Relaxed surfaces of TiNb6Mo3 (C2/m)

Miller indices refer to the conventional cell with roughly a = 13.8 Å, b = 4.6 Å, c = 5.6 Å, beta = 105.8°. A slab's termination, or an adsorbate's site, needn't be the most stable one. Unless it was free, the lattice is the bulk crystal's, which may come from another functional.

A (31-2) slab (15 Mo, 30 Nb and 5 Ti atoms), relaxed in r2SCAN:
50
Lattice="8.0242 0 0 2.8215 9.3153 0 0 0 23.9787" pbc="T T F"
Nb 2.649 0.905 7.41
Nb 8.145 2.807 7.436
Nb 2.868 3.781 7.519
Nb 8.137 5.669 7.464
Nb 5.378 7.372 7.52
Nb 10.801 9.281 7.506
Ti 5.402 1.875 7.556
Mo 5.456 4.672 7.554
Mo 2.76 6.544 7.554
Mo 8.123 8.352 7.565
Nb 4.024 0.022 9.657
Mo 6.714 0.94 9.685
Nb 1.348 1.835 9.705
Mo 4.05 2.79 9.695
Nb 6.708 3.711 9.71
Nb 9.43 4.654 9.674
Ti 4.117 5.592 9.737
Nb 6.81 6.52 9.721
Nb 9.54 7.469 9.737
Mo 4.151 8.387 9.702
Nb 2.775 3.774 11.944
Ti 0 0 11.989
Nb 2.731 0.93 11.978
Nb 5.466 1.891 11.979
Mo 8.098 2.797 11.964
Mo 5.423 4.658 11.989
Nb 8.071 5.542 12.035
Mo 2.748 6.518 12.015
Nb 5.38 7.424 12
Nb 8.115 8.385 12.001
Nb 1.306 1.846 14.242
Ti 6.729 3.723 14.242
Mo 6.695 0.928 14.277
Nb 4.036 2.795 14.258
Nb 1.416 4.662 14.305
Nb 4.137 5.604 14.269
Mo 6.795 6.526 14.284
Nb 9.498 7.481 14.274
Mo 4.132 8.375 14.294
Nb 6.821 9.293 14.322
Mo 2.722 0.964 16.414
Mo 8.085 2.771 16.425
Mo 5.389 4.643 16.425
Ti 5.443 7.44 16.423
Nb 0.044 0.034 16.473
Nb 5.468 1.943 16.459
Nb 2.709 3.646 16.514
Nb 7.978 5.534 16.459
Nb 2.7 6.508 16.543
Nb 8.197 8.411 16.569

A (510) slab (15 Mo, 30 Nb and 5 Ti atoms), relaxed in r2SCAN:
50
Lattice="5.5896 0 0 -1.8151 13.1925 0 0 0 24.1551" pbc="T T F"
Nb 1.017 9.423 7.436
Ti 3.767 1.448 7.55
Nb 0.071 4.09 7.508
Nb -0.814 6.818 7.474
Nb 1.982 6.781 7.507
Mo 0.974 1.488 7.598
Mo 2.85 4.177 7.63
Nb 3.793 9.517 7.561
Nb 0.153 12.103 7.567
Mo 2.922 12.05 7.565
Nb 0.055 0.157 9.722
Nb 0.992 5.489 9.748
Mo 2.892 8.125 9.735
Ti 1.97 10.738 9.749
Mo 2.864 0.205 9.771
Nb 1.956 2.829 9.758
Nb 4.746 2.859 9.767
Nb 3.793 5.538 9.824
Nb 0.117 8.17 9.799
Mo -0.808 10.751 9.754
Nb 3.812 9.404 12.01
Nb 0.15 12.052 12.028
Nb 0.978 1.526 12.071
Nb 3.769 1.586 12.127
Nb 0.106 4.234 12.145
Mo 2.881 4.173 12.081
Mo -0.835 6.819 12.078
Ti 1.959 6.819 12.078
Mo 1.038 9.465 12.074
Nb 2.941 12.112 12.084
Nb 0.125 8.099 14.331
Mo 2.87 0.24 14.384
Nb 0.089 0.288 14.433
Ti 1.948 2.9 14.406
Mo 4.727 2.886 14.401
Mo 1.026 5.513 14.42
Nb 3.801 5.468 14.356
Nb 2.927 8.149 14.407
Nb -0.827 10.778 14.388
Nb 1.963 10.809 14.397
Mo 1.069 9.461 16.525
Nb 3.765 1.534 16.588
Mo 0.997 1.587 16.59
Nb 0.125 4.121 16.594
Nb 1.937 6.856 16.648
Nb 3.848 9.548 16.647
Mo 2.945 12.149 16.557
Ti 0.152 12.189 16.605
Nb 2.901 4.214 16.72
Nb -0.857 6.82 16.681

A (101) slab (15 Mo, 30 Nb and 5 Ti atoms), relaxed in r2SCAN:
50
Lattice="4.5442 0 0 0 16.2763 0 0 0 24.1226" pbc="T T F"
Nb 2.272 14.518 7.418
Ti 0 3.162 7.529
Nb 0 6.248 7.546
Nb 2.272 8.024 7.493
Nb 0 9.739 7.482
Nb 0 16.168 7.511
Mo 2.272 1.418 7.642
Mo 2.272 4.769 7.562
Mo 2.272 11.279 7.58
Nb 0 12.848 7.593
Nb 2.272 3.142 9.729
Nb 0 7.986 9.696
Ti 2.272 12.877 9.745
Mo 0 14.498 9.734
Nb 0 1.468 9.759
Mo 0 4.731 9.755
Nb 2.272 6.331 9.811
Nb 2.272 9.658 9.751
Mo 0 11.227 9.765
Nb 2.272 16.037 9.777
Nb 2.272 1.453 12.046
Mo 2.272 7.972 12.047
Nb 0 12.89 12.005
Nb 0 3.146 12.053
Mo 2.272 4.693 12.075
Ti 0 6.332 12.061
Nb 0 9.519 12.07
Nb 2.272 11.212 12.076
Mo 2.272 14.471 12.061
Nb 0 16.051 12.117
Nb 2.272 6.334 14.312
Nb 2.272 12.905 14.346
Mo 0 1.437 14.358
Nb 2.272 3.006 14.372
Nb 0 4.679 14.426
Mo 0 7.934 14.368
Nb 2.272 9.523 14.393
Nb 0 11.196 14.363
Mo 0 14.443 14.389
Ti 2.272 16.064 14.378
Mo 2.272 1.386 16.543
Mo 2.272 11.247 16.481
Nb 0 16.093 16.53
Nb 0 2.926 16.64
Nb 2.272 4.641 16.629
Nb 0 6.416 16.577
Mo 2.272 7.896 16.561
Ti 0 9.503 16.594
Nb 0 12.773 16.612
Nb 2.272 14.423 16.705

A (010) slab (15 Mo, 30 Nb and 5 Ti atoms), relaxed in r2SCAN:
50
Lattice="5.5896 0 0 1.9594 13.4132 0 0 0 23.8685" pbc="T T F"
Nb 3.789 2.606 7.448
Nb 0.993 2.74 7.394
Nb 6.556 10.673 7.394
Nb 3.759 10.807 7.448
Ti 0 0 7.514
Mo 2.795 0 7.493
Mo 4.724 5.357 7.518
Nb 1.927 5.467 7.452
Nb 5.622 7.946 7.452
Mo 2.824 8.056 7.518
Nb 1.865 1.278 9.649
Mo 4.681 1.365 9.644
Nb 2.815 4.004 9.629
Nb 4.734 9.409 9.629
Mo 2.868 12.048 9.644
Nb 5.683 12.135 9.649
Nb 5.608 4.079 9.652
Mo 0.98 6.707 9.658
Ti 3.774 6.707 9.674
Nb 1.941 9.335 9.652
Ti 0 0 11.934
Mo 2.795 0 11.934
Nb 3.786 2.614 11.934
Nb 0.985 2.711 11.934
Mo 4.715 5.338 11.934
Nb 1.944 5.445 11.934
Nb 5.605 7.968 11.934
Mo 2.834 8.075 11.934
Nb 6.564 10.702 11.934
Nb 3.763 10.799 11.934
Nb 1.865 1.278 14.219
Mo 4.681 1.365 14.224
Nb 2.815 4.004 14.24
Nb 5.608 4.079 14.217
Mo 0.98 6.707 14.21
Ti 3.774 6.707 14.195
Nb 1.941 9.335 14.217
Nb 4.734 9.409 14.24
Mo 2.868 12.048 14.224
Nb 5.683 12.135 14.219
Ti 0 0 16.355
Mo 2.795 0 16.375
Nb 3.789 2.606 16.42
Mo 4.724 5.357 16.351
Nb 1.927 5.467 16.417
Nb 5.622 7.946 16.417
Mo 2.824 8.056 16.351
Nb 3.759 10.807 16.42
Nb 0.993 2.74 16.475
Nb 6.556 10.673 16.475

A (33-2) slab (24 Mo, 48 Nb and 8 Ti atoms), relaxed in r2SCAN:
80
Lattice="7.31 0 0 -0.3213 17.7468 0 0 0 24.0196" pbc="T T F"
Nb 5.993 1.103 7.512
Nb 6.236 6.644 7.532
Nb 2.856 15.459 7.488
Nb 3.521 2.978 7.587
Ti 1.289 4.797 7.634
Nb 3.994 8.298 7.602
Nb 6.84 11.923 7.59
Mo 4.779 13.7 7.604
Mo 0.366 17.295 7.63
Mo 1.878 10.059 7.667
Nb 1.936 13.028 8.576
Nb 2.877 0.616 8.746
Mo 0.705 2.376 8.744
Nb 5.763 4.189 8.717
Nb 6.376 9.421 8.666
Ti 4.133 11.237 8.748
Nb 6.987 14.855 8.7
Mo 4.863 16.579 8.733
Mo 3.497 5.896 8.77
Nb 1.276 7.628 8.775
Ti 0.017 0.025 10.041
Nb 5.085 1.813 9.951
Mo 0.529 5.334 10.032
Mo 3.439 8.865 10.036
Nb 1.281 10.66 9.992
Mo 6.347 12.429 9.996
Nb 4.18 14.169 10.023
Nb 1.945 15.973 9.957
Nb 2.768 3.586 10.061
Nb 5.579 7.109 10.085
Nb 1.177 13.623 11.339
Mo 2.18 1.177 11.366
Nb -0.041 2.916 11.382
Nb 4.985 4.717 11.411
Ti 2.722 6.505 11.422
Nb 0.506 8.311 11.405
Nb 5.584 10.106 11.365
Mo 3.429 11.834 11.353
Mo 6.329 15.391 11.358
Nb 4.142 17.176 11.362
Nb 0.585 11.207 12.615
Ti 5.679 13.013 12.597
Nb 3.416 14.801 12.609
Nb 1.132 16.602 12.637
Mo 6.542 0.594 12.653
Nb 4.26 2.342 12.657
Mo 2.072 4.127 12.662
Nb -0.086 5.895 12.68
Mo 4.972 7.684 12.666
Nb 2.818 9.412 12.654
Nb 2.822 12.409 13.935
Ti 1.396 1.746 13.979
Nb 4.222 5.349 13.997
Mo 2.054 7.088 14.024
Nb 7.12 8.858 14.028
Mo 4.962 10.653 13.984
Mo 0.562 14.184 13.987
Nb 5.633 15.932 13.959
Nb 6.456 3.545 14.063
Nb 3.316 17.705 14.069
Nb -0.185 11.89 15.245
Mo 4.904 13.622 15.249
Nb 5.846 1.155 15.274
Mo 3.538 2.938 15.287
Nb 1.415 4.663 15.32
Ti 4.268 8.281 15.271
Nb 2.639 15.329 15.303
Mo 0.386 17.142 15.276
Nb 6.465 6.49 15.443
Nb 2.026 10.097 15.353
Mo 0.726 2.223 16.39
Mo 3.622 5.818 16.416
Nb 1.561 7.595 16.43
Mo 6.523 9.458 16.352
Nb 4.407 11.22 16.417
Ti -0.198 14.72 16.386
Nb 4.881 16.539 16.433
Nb 2.729 0.668 16.507
Nb 5.545 4.058 16.531
Nb 2.165 12.874 16.488

A (110) slab (9 Mo, 18 Nb and 3 Ti atoms), relaxed in r2SCAN with the first 10 atoms held:
30
Lattice="5.5896 0 0 -1.8151 7.081 0 0 0 26.8454" pbc="T T F"
Mo -0.888 3.606 11.694
Nb 1.927 3.697 11.725
Nb 0.033 6.09 12.536
Mo 2.847 6.182 12.567
Nb 2.803 1.599 13.413
Nb 0.003 1.69 13.444
Mo 0.98 4.165 14.282
Ti 3.774 4.165 14.282
Nb 1.957 6.64 15.121
Nb -0.843 6.731 15.151
Nb 1.906 5.324 7.621
Mo -0.859 5.269 7.673
Nb 1.785 0.513 8.245
Mo 4.588 0.578 8.331
Nb 2.817 3.082 9.011
Nb -0.006 3.166 9.081
Ti 3.807 5.637 10.019
Mo 1.014 5.652 10.011
Nb 3.757 1.068 10.806
Nb 0.957 1.153 10.816
Mo 4.704 2.112 16.027
Nb 1.939 2.203 16.037
Nb 0.049 4.634 16.819
Mo 2.859 4.685 16.858
Nb 2.78 0.089 17.817
Nb 0.027 0.204 17.762
Mo 1.05 2.688 18.516
Ti 3.841 2.716 18.521
Nb 1.984 4.978 19.241
Nb -0.749 5.215 19.321

A (310) slab (24 Mo, 48 Nb and 8 Ti atoms), relaxed in r2SCAN:
80
Lattice="5.5896 0 0 1.9594 19.125 0 0 0 27.5283" pbc="T T F"
Ti 7.523 18.924 7.634
Mo 4.771 18.986 7.679
Nb 5.641 16.619 8.129
Mo 2.845 16.561 8.162
Mo 4.727 6.926 8.319
Nb 1.928 7.035 8.306
Nb 2.817 4.486 8.623
Nb 6.525 14.023 8.638
Nb 3.703 14.126 8.746
Nb 5.594 4.569 8.752
Nb 1.001 1.976 9.233
Nb 4.668 11.518 9.23
Nb 3.768 1.879 9.279
Nb 1.862 11.469 9.262
Nb 5.61 8.856 9.901
Mo 2.833 8.947 9.954
Nb 3.847 18.413 9.962
Mo 6.646 18.476 10.006
Mo 1.032 6.338 10.634
Ti 3.819 6.313 10.628
Ti 1.937 15.869 10.586
Mo 4.746 15.879 10.595
Mo 4.717 3.766 11.206
Mo 2.84 13.325 11.17
Nb 5.656 13.38 11.218
Nb 1.944 3.821 11.259
Nb 3.734 10.831 11.832
Nb 6.53 10.776 11.774
Nb 2.797 1.223 11.863
Nb 5.593 1.287 11.905
Nb 1.933 8.187 12.476
Nb 4.721 8.233 12.525
Nb 5.754 17.735 12.464
Nb 2.951 17.79 12.514
Nb 5.651 5.568 13.115
Nb 3.794 15.143 13.074
Mo 6.604 15.213 13.129
Mo 2.879 5.653 13.172
Ti 1.925 12.64 13.731
Mo 4.721 12.648 13.737
Mo 1.012 3.083 13.791
Ti 3.809 3.091 13.797
Mo 4.72 0.518 14.4
Mo 2.855 10.078 14.356
Nb 5.673 10.162 14.413
Nb 1.94 0.588 14.454
Nb 1.013 7.498 15.004
Nb 4.742 17.066 15.014
Nb 3.8 7.544 15.052
Nb 1.939 17.12 15.065
Nb 5.73 14.443 15.624
Nb 2 4.899 15.697
Nb 2.937 14.507 15.666
Nb 4.794 4.955 15.754
Nb 5.667 2.35 16.31
Nb 3.79 11.91 16.269
Mo 6.606 11.965 16.323
Mo 2.894 2.406 16.358
Ti 1.915 9.418 16.9
Mo 4.701 9.392 16.894
Mo 2.947 18.976 16.934
Ti 5.756 18.986 16.942
Mo 6.636 16.38 17.522
Mo 2.901 6.784 17.574
Nb 5.713 6.874 17.627
Nb 3.846 16.443 17.566
Nb 1.966 13.852 18.249
Nb 1.066 4.212 18.299
Nb 3.872 4.262 18.267
Nb 4.733 13.755 18.295
Nb 2.031 1.604 18.783
Nb 5.729 11.161 18.776
Nb 4.798 1.707 18.89
Nb 2.917 11.245 18.906
Nb 3.806 8.696 19.222
Mo 1.006 8.804 19.21
Nb 2.052 18.237 19.399
Mo 4.848 18.295 19.366
Mo 2.922 15.869 19.849
Ti 5.76 15.931 19.895
